Relaxed point defects in Al7C3N3 (P63mc)

Each is one defect in a periodic cell, named by the atoms that it adds and removes. Nearby atoms may have rearranged, and its site needn't be the most stable one. Unless it was free, the lattice is the bulk crystal's, which may come from another functional.

One N vacancy (Al98C42N41), relaxed in r2SCAN:
181
Lattice="-8.0807 -2.7993 0 6.4646 -5.5985 0 0 0 31.8576" pbc="T T T"
Al 3.279 -5.599 0.095
Al -3.437 -5.479 0.114
Al 0.206 -5.481 0.114
Al -4.872 -2.759 0.095
Al -1.64 -2.84 0.095
Al 1.616 -2.799 0.091
Al -0.001 -0.237 0.114
C -3.235 -5.595 1.975
C 0.005 -5.598 1.975
C 3.232 -5.598 1.999
C -4.849 -2.8 1.999
C -1.615 -2.8 1.999
C 1.616 -2.799 1.997
C -0.002 -0.005 1.975
Al -1.616 -6.532 2.35
Al 1.624 -6.539 2.413
Al -6.456 -3.733 2.413
Al -3.23 -3.722 2.413
Al -0.004 -3.725 2.413
Al 3.228 -3.739 2.413
Al -1.627 -0.936 2.413
Al 3.233 -5.597 4.244
Al -4.85 -2.8 4.244
Al -1.615 -2.801 4.244
Al 1.616 -2.799 4.243
Al -1.618 -8.392 4.258
Al -3.226 -5.6 4.258
Al -0.005 -5.603 4.258
C -1.616 -6.532 4.561
C 1.616 -6.53 4.566
C -6.469 -3.731 4.565
C -3.233 -3.733 4.566
C 0.001 -3.736 4.565
C 3.235 -3.729 4.565
C -1.615 -0.933 4.566
Al -1.616 -6.532 6.513
Al 1.616 -6.531 6.513
Al -6.465 -3.732 6.513
Al -3.232 -3.733 6.513
Al 0 -3.733 6.513
Al 3.233 -3.732 6.513
Al -1.616 -0.933 6.513
N -3.232 -5.599 7.181
N 0 -5.599 7.181
N 3.232 -5.598 7.18
N -4.849 -2.799 7.18
N -1.616 -2.799 7.18
N 1.616 -2.799 7.18
N 0 0 7.181
Al -3.232 -5.599 9.022
Al 0 -5.599 9.022
Al 3.232 -5.598 9.022
Al -4.849 -2.799 9.022
Al -1.616 -2.799 9.022
Al 1.616 -2.799 9.022
Al 0 0 9.022
N -1.616 -6.532 9.67
N 1.616 -6.532 9.669
N -6.465 -3.732 9.669
N -3.232 -3.732 9.669
N 0 -3.732 9.669
N 3.232 -3.732 9.669
N -1.616 -0.933 9.669
Al -1.616 -6.532 11.511
Al 1.616 -6.532 11.51
Al -6.465 -3.732 11.51
Al -3.232 -3.732 11.51
Al 0 -3.732 11.51
Al 3.232 -3.732 11.51
Al -1.616 -0.933 11.51
C -3.232 -5.599 12.46
C 0 -5.598 12.46
C 3.232 -5.599 12.46
C -4.848 -2.799 12.46
C -1.616 -2.799 12.46
C 1.616 -2.799 12.459
C 0 0 12.46
Al 0 -7.465 13.477
Al -4.848 -4.665 13.477
Al -1.616 -4.665 13.477
Al 1.616 -4.665 13.477
Al 4.848 -4.665 13.477
Al -3.232 -1.866 13.477
Al 0 -1.866 13.477
N 0 -7.465 15.284
N -4.848 -4.665 15.284
N -1.616 -4.665 15.284
N 1.616 -4.665 15.284
N 4.848 -4.665 15.284
N -3.232 -1.866 15.284
N 0 -1.866 15.284
Al -3.232 -5.598 16.01
Al 0 -5.598 16.01
Al 3.232 -5.598 16.01
Al -4.848 -2.799 16.01
Al -1.616 -2.799 16.01
Al 1.616 -2.799 16.01
Al 0 0 16.01
C -3.232 -5.598 17.923
C 0 -5.598 17.923
C 3.232 -5.599 17.923
C -4.848 -2.799 17.923
C -1.616 -2.799 17.923
C 1.616 -2.799 17.924
C 0 0 17.923
Al 0 -7.465 18.324
Al -4.849 -4.665 18.324
Al -1.616 -4.666 18.324
Al 1.616 -4.665 18.324
Al 4.849 -4.665 18.324
Al -3.232 -1.866 18.324
Al 0 -1.866 18.324
Al -3.232 -5.598 20.16
Al 0 -5.599 20.16
Al 3.233 -5.599 20.161
Al -4.848 -2.799 20.161
Al -1.616 -2.799 20.161
Al 1.616 -2.799 20.162
Al 0 0 20.16
C 0 -7.465 20.501
C -4.848 -4.665 20.502
C -1.616 -4.666 20.501
C 1.616 -4.666 20.502
C 4.849 -4.665 20.501
C -3.232 -1.866 20.502
C -0.001 -1.866 20.502
Al -0.001 -7.464 22.448
Al -4.848 -4.664 22.448
Al -1.616 -4.666 22.448
Al 1.617 -4.666 22.448
Al 4.849 -4.665 22.448
Al -3.232 -1.866 22.449
Al -0.001 -1.866 22.448
N -3.232 -5.599 23.123
N 0 -5.598 23.123
N 3.235 -5.598 23.123
N -4.85 -2.797 23.123
N -1.617 -2.802 23.123
N 1.616 -2.799 23.117
N 0 0 23.123
Al -3.232 -5.598 24.961
Al 0 -5.599 24.961
Al 3.238 -5.597 24.961
Al -4.853 -2.795 24.961
Al -1.618 -2.805 24.961
Al 1.616 -2.799 24.952
Al 0 0 24.961
N -0.004 -7.462 25.622
N -4.853 -4.662 25.606
N -1.616 -4.671 25.622
N 1.621 -4.663 25.606
N 4.853 -4.663 25.622
N -3.232 -1.866 25.612
N -0.001 -1.871 25.606
Al -4.853 -4.658 27.441
Al 1.625 -4.665 27.441
Al -3.232 -1.866 27.446
Al -0.004 -1.874 27.441
Al -0.023 -7.447 27.464
Al -1.62 -4.695 27.464
Al 4.876 -4.654 27.464
C -3.243 -5.594 28.407
C 0.009 -5.591 28.407
C 3.237 -5.598 28.412
C -4.851 -2.795 28.412
C -1.618 -2.804 28.412
C 1.616 -2.799 28.404
C 0.002 -0.012 28.407
Al 1.609 -6.529 29.392
Al -6.469 -3.722 29.39
Al -3.231 -3.74 29.392
Al -0.007 -3.741 29.39
Al 3.244 -3.734 29.39
Al -1.61 -0.929 29.392
Al -1.616 -6.532 29.597
N 1.655 -6.509 31.212
N -6.457 -3.754 31.211
N -3.271 -3.709 31.212
N 0.015 -3.715 31.211
N 3.21 -3.728 31.211
N -1.617 -0.978 31.212
